Relaxed surfaces of AlGe3Ti4Pt4 (P-43m)

Miller indices refer to the conventional cell with roughly a = 6.0 Å. A slab's termination, or an adsorbate's site, needn't be the most stable one. Unless it was free, the lattice is the bulk crystal's, which may come from another functional.

A (211) slab (5 Al, 15 Ge, 20 Pt and 20 Ti atoms, net moment 2.8 μB), relaxed in r2SCAN with the first 18 atoms held:
60
Lattice="8.4298 0 0 0 10.3243 0 0 0 26.8673" pbc="T T F"
Ge 0 0 12.217
Al 4.215 0 12.217
Pt 0 2.583 12.21
Pt 4.215 2.574 12.217
Ti 0 5.162 12.217
Ti 4.215 5.162 12.217
Ge 2.107 3.441 13.434
Ge 6.322 3.441 13.434
Pt 2.102 6.025 13.437
Pt 6.328 6.025 13.437
Ti 2.107 8.604 13.434
Ti 6.322 8.604 13.434
Pt 4.215 9.466 14.644
Ti 0 1.721 14.65
Ti 4.215 1.721 14.65
Al 0 6.883 14.65
Ge 4.215 6.883 14.65
Pt 0 9.457 14.65
Ti 0 1.253 7.844
Ge 2.094 10.113 8.496
Ge 6.336 10.113 8.496
Pt 2.085 2.494 8.716
Pt 6.345 2.494 8.716
Ti 2.09 5.11 8.715
Ti 6.34 5.11 8.715
Ti 4.215 0.887 9.476
Al 0 3.471 9.735
Pt 0 6.033 9.743
Ti 4.215 8.526 9.681
Ti 0 8.643 9.679
Ge 4.215 3.521 9.754
Pt 4.215 6.037 9.754
Ge 2.094 6.895 10.986
Ge 6.336 6.895 10.986
Pt 2.135 9.464 11.006
Pt 6.294 9.464 11.006
Ti 2.041 1.731 11.088
Ti 6.389 1.731 11.088
Ge 2.105 0.028 15.803
Ge 6.325 0.028 15.803
Pt 2.117 2.6 15.854
Pt 6.313 2.6 15.854
Ti 2.111 5.165 15.877
Ti 6.319 5.165 15.877
Al 4.215 3.549 16.995
Ge 0 3.559 16.968
Pt 0 6.074 17.085
Pt 4.215 6.07 17.072
Ti 0 8.675 17.122
Ti 4.215 8.665 17.114
Ge 2.107 7.102 17.981
Ge 6.323 7.102 17.981
Pt 2.103 9.64 18.25
Pt 6.327 9.64 18.25
Ti 2.103 1.856 18.251
Ti 6.327 1.856 18.251
Al 0 0.201 19.293
Ge 4.215 0.21 19.258
Pt 0 2.683 19.335
Pt 4.215 2.712 19.326

A (111) slab (3 Al, 9 Ge, 12 Pt and 12 Ti atoms, net moment 1.9 μB), relaxed in r2SCAN with the first 12 atoms held:
36
Lattice="8.4298 0 0 4.2149 7.3004 0 0 0 23.3036" pbc="T T F"
Ti 0 0 10.791
Ti 4.215 0 10.791
Ti 2.107 3.65 10.791
Ti 6.322 3.65 10.791
Pt 8.43 4.867 11.645
Pt 2.113 1.22 11.654
Pt 6.317 1.22 11.654
Pt 4.215 4.86 11.654
Al 4.215 2.433 12.512
Ge 8.43 2.433 12.512
Ge 6.322 6.084 12.512
Ge 10.537 6.084 12.512
Ti 4.215 2.433 7.544
Ti 8.43 2.432 7.503
Ti 6.321 6.084 7.503
Ti 10.538 6.084 7.503
Pt 0 0 8.209
Pt 6.338 3.659 8.193
Pt 10.521 3.659 8.193
Pt 8.43 7.282 8.193
Ge 2.111 1.219 9.061
Ge 6.319 1.219 9.061
Ge 4.215 4.863 9.061
Al 8.43 4.867 9.054
Ti 2.108 1.217 14.252
Ti 6.321 1.217 14.252
Ti 4.215 4.866 14.252
Ti 8.43 4.867 14.281
Pt 4.215 2.433 15.064
Pt 8.43 2.423 15.06
Pt 6.314 6.089 15.06
Pt 10.546 6.089 15.06
Al 0 0 15.736
Ge 4.215 0.003 15.658
Ge 2.11 3.649 15.658
Ge 6.32 3.649 15.658

A (311) slab (6 Al, 18 Ge, 24 Pt and 24 Ti atoms, net moment 2.5 μB), relaxed in r2SCAN with the first 28 atoms held:
72
Lattice="8.4298 0 0 4.2149 13.9792 0 0 0 25.4785" pbc="T T F"
Pt 2.102 4.45 10.944
Pt 6.328 4.45 10.944
Pt 4.215 11.431 10.94
Pt 8.43 11.441 10.935
Ti 0 0 11.39
Ti 4.215 0 11.39
Ti 2.107 6.99 11.39
Ti 6.322 6.99 11.39
Ge 4.215 5.083 12.289
Al 8.43 5.083 12.289
Ge 6.322 12.073 12.289
Ge 10.537 12.073 12.289
Pt 2.113 0.637 12.742
Pt 6.317 0.637 12.742
Pt 4.215 7.628 12.732
Pt 8.43 7.618 12.737
Ti 2.107 3.177 13.187
Ti 6.322 3.177 13.187
Ti 4.215 10.167 13.187
Ti 8.43 10.167 13.187
Al 4.215 1.271 14.086
Ge 8.43 1.271 14.086
Ge 6.322 8.26 14.086
Ge 10.537 8.26 14.086
Pt 4.215 3.806 14.534
Pt 8.43 3.816 14.529
Pt 6.317 10.804 14.539
Pt 10.543 10.804 14.539
Pt 6.34 12.145 7.504
Pt 10.519 12.145 7.504
Ti 2.123 0.613 8.009
Ti 6.307 0.613 8.009
Ti 4.215 7.152 8.106
Ge 2.146 5.537 8.59
Ge 6.284 5.537 8.59
Ge 4.215 12.683 8.673
Al 8.43 12.689 8.677
Pt 4.215 1.319 9.133
Pt 8.43 1.281 9.145
Pt 6.298 8.194 9.208
Pt 10.562 8.194 9.208
Ti 8.43 3.774 9.479
Ti 4.215 3.899 9.477
Ti 6.307 10.762 9.606
Ti 10.552 10.762 9.606
Ti 8.43 6.451 9.669
Ge 2.118 1.933 10.508
Ge 6.311 1.933 10.508
Al 4.215 8.91 10.453
Ge 8.43 8.975 10.461
Ti 4.215 6.316 14.995
Ti 8.43 6.327 15.004
Ti 6.318 13.327 14.98
Ti 10.542 13.327 14.98
Ge 8.43 11.59 15.842
Al 4.215 11.57 15.891
Ge 2.103 4.5 15.981
Ge 6.327 4.5 15.981
Pt 4.215 0.114 16.294
Pt 8.43 0.109 16.274
Pt 6.328 7.084 16.321
Pt 10.531 7.084 16.321
Ti 4.215 2.751 16.803
Ti 8.43 2.802 16.825
Ti 6.318 9.595 16.756
Ti 10.541 9.595 16.756
Ge 2.1 1.115 17.186
Ge 6.33 1.115 17.186
Ge 4.215 7.748 17.506
Al 8.43 7.772 17.486
Pt 4.215 10.202 17.979
Pt 8.43 10.206 17.958

A (311) slab (6 Al, 18 Ge, 24 Pt and 24 Ti atoms, net moment 2.6 μB), relaxed in r2SCAN with the first 32 atoms held:
72
Lattice="8.4298 0 0 4.2149 13.9792 0 0 0 25.0377" pbc="T T F"
Pt 2.102 1.908 10.499
Pt 6.328 1.908 10.499
Pt 4.215 8.889 10.494
Pt 8.43 8.899 10.489
Ti 2.107 4.448 10.944
Ti 6.322 4.448 10.944
Ti 4.215 11.438 10.944
Ti 8.43 11.438 10.944
Ge 4.215 2.542 11.843
Al 8.43 2.542 11.843
Ge 6.322 9.531 11.843
Ge 10.537 9.531 11.843
Pt 4.215 5.087 12.286
Pt 8.43 5.076 12.291
Pt 6.328 12.075 12.296
Pt 10.531 12.075 12.296
Ti 2.107 0.635 12.742
Ti 6.322 0.635 12.742
Ti 4.215 7.625 12.742
Ti 8.43 7.625 12.742
Ge 2.107 5.719 13.64
Ge 6.322 5.719 13.64
Ge 4.215 12.708 13.64
Al 8.43 12.708 13.64
Pt 4.215 1.264 14.088
Pt 8.43 1.274 14.084
Pt 6.317 8.262 14.093
Pt 10.543 8.262 14.093
Ti 4.215 3.813 14.539
Ti 8.43 3.813 14.539
Ti 6.322 10.802 14.539
Ti 10.537 10.802 14.539
Ti 4.215 4.583 7.694
Ti 6.306 11.675 7.761
Ti 10.553 11.675 7.761
Ge 2.139 2.991 8.148
Ge 6.29 2.991 8.148
Ge 4.215 10.074 8.211
Al 8.43 10.076 8.247
Pt 4.215 12.699 8.728
Pt 8.43 12.696 8.689
Pt 2.133 5.666 8.767
Pt 6.297 5.666 8.767
Ti 8.43 1.202 9.032
Ti 4.215 1.301 9.04
Ti 6.286 8.356 9.08
Ti 10.573 8.356 9.08
Ti 8.43 3.897 9.244
Al 4.215 6.408 9.983
Ge 8.43 6.457 9.978
Ge 6.342 13.368 10.04
Ge 10.517 13.368 10.04
Ge 2.109 2.069 15.422
Ge 6.32 2.069 15.422
Al 4.215 9 15.396
Ge 8.43 9.02 15.373
Pt 2.103 4.59 15.884
Pt 6.327 4.59 15.884
Pt 4.215 11.479 15.86
Pt 8.43 11.493 15.892
Ti 4.215 0.042 16.299
Ti 8.43 0.028 16.309
Ti 6.326 7.092 16.317
Ti 10.533 7.092 16.317
Al 8.43 5.261 17.043
Ge 4.215 5.264 17.053
Ge 6.31 12.169 17.083
Ge 10.549 12.169 17.083
Pt 2.102 0.643 17.465
Pt 6.328 0.643 17.465
Pt 4.215 7.723 17.529
Pt 8.43 7.696 17.528

A (100) slab (2 Al, 6 Ge, 8 Pt and 8 Ti atoms), relaxed in r2SCAN with the first 12 atoms held:
24
Lattice="5.9607 0 0 0 5.9607 0 0 0 25.1273" pbc="T T F"
Al 0 0 10.33
Ti 2.98 0 10.33
Ti 0 2.98 10.33
Ge 2.98 2.98 10.33
Pt 1.486 1.486 11.817
Pt 4.475 4.475 11.817
Ti 0 0 13.311
Ge 2.98 0 13.311
Ge 0 2.98 13.311
Ti 2.98 2.98 13.311
Pt 4.475 1.486 14.805
Pt 1.486 4.475 14.805
Ge 2.98 0 7.312
Ge 0 2.98 7.312
Ti 0 0 7.391
Ti 2.98 2.98 7.386
Pt 4.481 1.479 8.851
Pt 1.479 4.481 8.851
Ti 2.98 0 16.236
Ti 0 2.98 16.236
Al 0 0 16.315
Ge 2.98 2.98 16.305
Pt 1.481 1.481 17.609
Pt 4.479 4.479 17.609

A (110) slab (3 Al, 9 Ge, 12 Pt and 12 Ti atoms, net moment 5.5 μB), relaxed in r2SCAN with the first 12 atoms held:
36
Lattice="5.9607 0 0 0 8.4298 0 0 0 25.2429" pbc="T T F"
Ge 0 0 11.565
Ti 2.98 0 11.565
Pt 4.475 2.113 11.565
Al 0 4.215 11.565
Ti 2.98 4.215 11.565
Pt 4.475 6.317 11.565
Pt 1.486 0 13.678
Ti 0 2.107 13.672
Ge 2.98 2.107 13.672
Pt 1.486 4.215 13.667
Ti 0 6.322 13.672
Ge 2.98 6.322 13.672
Ge 5.941 4.215 7.318
Ti 3.014 0 7.42
Al 5.886 0 7.383
Ti 2.971 4.215 7.401
Pt 4.504 2.118 7.454
Pt 4.504 6.312 7.454
Pt 1.484 0 9.416
Ti 0.007 2.127 9.465
Ge 2.972 2.098 9.483
Pt 1.506 4.215 9.463
Ti 0.007 6.303 9.465
Ge 2.972 6.332 9.483
Ge 5.942 4.215 15.738
Al 0.01 0 15.765
Ti 2.992 0 15.784
Pt 4.49 2.097 15.793
Ti 2.985 4.215 15.781
Pt 4.49 6.332 15.793
Pt 1.49 0 17.802
Ti 5.915 2.107 17.83
Pt 1.475 4.215 17.762
Ti 5.915 6.323 17.83
Ge 2.902 2.117 17.876
Ge 2.902 6.312 17.876

A (221) slab (6 Al, 18 Ge, 24 Pt and 24 Ti atoms, net moment 3.3 μB), relaxed in r2SCAN with the first 28 atoms held:
72
Lattice="8.4298 0 0 4.2149 12.6446 0 0 0 26.6215" pbc="T T F"
Ti 4.215 1.405 11.324
Ti 8.43 1.405 11.324
Ge 6.322 7.727 11.324
Ge 10.537 7.727 11.324
Pt 2.113 2.814 11.822
Pt 6.317 2.814 11.822
Al 4.215 4.215 12.317
Ge 8.43 4.215 12.317
Ti 6.322 10.537 12.317
Ti 10.537 10.537 12.317
Pt 4.215 11.936 12.818
Pt 8.43 11.94 12.807
Ge 2.107 0.702 13.311
Ge 6.322 0.702 13.311
Ti 4.215 7.025 13.311
Ti 8.43 7.025 13.311
Pt 6.317 8.434 13.809
Pt 10.543 8.434 13.809
Ti 2.107 3.512 14.304
Ti 6.322 3.512 14.304
Al 4.215 9.835 14.304
Ge 8.43 9.835 14.304
Pt 4.215 4.915 14.794
Pt 8.43 4.912 14.805
Ti 0 0 15.298
Ti 4.215 0 15.298
Ge 2.107 6.322 15.298
Ge 6.322 6.322 15.298
Ti 8.43 2.783 7.454
Ti 4.215 2.863 7.549
Pt 2.087 4.17 7.974
Pt 6.342 4.17 7.974
Ge 4.215 5.563 8.345
Al 8.43 5.426 8.424
Ti 6.32 11.969 8.472
Ti 10.539 11.969 8.472
Pt 4.215 0.67 8.825
Pt 8.43 0.691 8.823
Ge 2.102 2.059 9.36
Ge 6.328 2.059 9.36
Ti 4.215 8.431 9.392
Ti 8.43 8.5 9.434
Pt 6.335 9.833 9.813
Pt 10.525 9.833 9.813
Ge 4.215 11.214 10.313
Al 8.43 11.232 10.314
Ti 2.126 4.928 10.373
Ti 6.304 4.928 10.373
Pt 4.215 6.336 10.841
Pt 8.43 6.341 10.772
Pt 2.097 1.412 15.782
Pt 6.332 1.412 15.782
Ge 4.215 2.778 16.213
Al 8.43 2.791 16.247
Ti 6.321 9.13 16.327
Ti 10.539 9.13 16.327
Pt 4.215 10.544 16.791
Pt 8.43 10.51 16.775
Ge 6.336 11.868 17.159
Ge 10.524 11.868 17.159
Ti 8.43 5.548 17.339
Ti 4.215 5.551 17.349
Pt 6.33 6.959 17.744
Pt 10.53 6.959 17.744
Ge 4.215 8.283 17.958
Al 8.43 8.305 18.026
Ti 2.098 1.955 18.191
Ti 6.332 1.955 18.191
Pt 4.215 3.409 18.631
Pt 8.43 3.395 18.66
Ge 2.106 4.712 18.996
Ge 6.324 4.712 18.996
